Relaxed structures from a DFT study of the etch step (*O)2ZrF2 + HCl(g) → (*O)ZrClF2···*OH (HCl adding across the Zr-O back bond; once the site has reacted with 1 HF; Zr in place of the reacting Si atom; the site also has a dative bond to *OH) on α-cristobalite SiO2(101) with 4.9 single silanols per nm²

They can include metastable forms, forms that only their symmetry keeps from distorting, and reference structures, such as a clean host or a free molecule. Many lattices were held, and may come from another functional. Learned potentials proposed many of the starting structures, and made any amorphous part.

A slab (1 Cl, 2 F, 17 H, 63 O, 31 Si and 1 Zr atoms), relaxed in r2SCAN+rVV10 with the first 40 atoms held:
115
Lattice="12.8567 0 0 -2.0524 12.6918 0 0 0 25" pbc="T T F"
H 7.08 2.814 6
H 3.353 5.987 6
H -0.375 9.16 6
H 8.755 12.333 6
H 1.73 0.184 6.474
H 10.859 3.357 6.474
H 7.132 6.53 6.474
H 3.405 9.703 6.474
O 5.86 1.102 7.332
O 2.133 4.275 7.332
O 11.262 7.448 7.332
O 7.535 10.621 7.332
Si 6.589 2.542 7.355
Si 2.862 5.715 7.355
Si -0.866 8.888 7.355
Si 8.264 12.061 7.355
Si 2.254 0.294 7.843
O 9.266 0.518 7.774
Si 11.383 3.467 7.843
O 5.539 3.691 7.774
Si 7.656 6.64 7.843
O 1.812 6.864 7.774
Si 3.929 9.813 7.843
O 10.942 10.037 7.774
O 0 2.816 7.898
O 9.129 5.989 7.898
O 5.402 9.162 7.898
O 1.675 12.335 7.898
Si 5.232 0.017 8.345
O 2.383 1.84 8.29
Si 1.505 3.19 8.345
O 11.512 5.013 8.29
Si 10.634 6.363 8.345
O 7.785 8.186 8.29
Si 6.907 9.536 8.345
O 4.058 11.358 8.29
O 7.806 2.577 8.414
O 4.078 5.75 8.414
O 0.351 8.923 8.414
O 9.48 12.096 8.414
Si 5.378 4.897 8.849
Si 9.105 1.714 8.858
O 10.408 2.667 8.867
O 6.678 5.854 8.864
Si 1.646 8.062 8.853
O 2.952 9.022 8.866
Si 10.781 11.238 8.853
O -0.768 12.19 8.866
O 5.247 0.631 9.843
O 1.572 3.865 9.807
O 10.657 7.025 9.814
O 6.936 10.163 9.836
O 5.198 4.322 10.346
O 1.425 7.468 10.335
O 8.899 1.096 10.351
O 10.573 10.684 10.351
H 5.633 12.015 11.029
O 0.169 2.174 11.188
Si 0.903 3.612 11.248
Si 4.593 0.476 11.309
O 9.116 5.486 11.258
Si 10.004 6.837 11.277
Si 6.354 9.926 11.317
O 5.441 8.604 11.369
O 1.947 11.7 11.503
O 3.546 1.667 11.589
O -0.151 4.786 11.57
O 9.06 8.093 11.624
O 5.45 11.288 11.65
Si 9.494 1.456 11.846
Si 5.712 4.548 11.867
Si 1.947 7.636 11.859
Si -1.716 10.902 11.856
O 10.951 0.786 12.013
O 9.656 3.055 11.987
O 3.426 7.001 11.993
O -0.241 10.268 11.968
O 7.171 3.87 12.068
O 5.831 6.111 12.248
O -1.567 12.469 12.223
Si 12.491 1.141 12.321
Si 8.715 4.327 12.319
O 2.09 9.191 12.257
O 5.837 0.692 12.39
H 6.258 1.569 12.365
O 2.051 3.657 12.392
O 11.186 6.781 12.374
Si 4.926 7.445 12.404
O 7.495 9.957 12.441
Si 1.266 10.563 12.462
Si -0.376 5.889 12.741
Si 3.363 2.796 12.762
O 4.684 3.731 12.815
O 0.922 6.854 12.833
Si 8.863 9.163 12.833
O 8.476 0.866 12.928
O 10.118 10.176 12.867
O -0.192 1.841 13.782
O 8.868 4.825 13.844
F 4.073 10.622 13.843
Zr 5.256 12.224 13.83
O 5.095 7.974 13.921
O 1.245 11.065 13.996
O -0.738 5.155 14.142
H 4.698 8.837 14.118
H 0.637 1.666 14.247
O 3.066 2.113 14.197
H 9.752 5.021 14.183
H -0.394 4.267 14.293
O 8.742 8.481 14.283
H 2.084 10.99 14.466
H 7.885 8.152 14.568
H 3.792 1.691 14.676
F 6.584 11.392 14.893
Cl 6.081 0.797 15.466
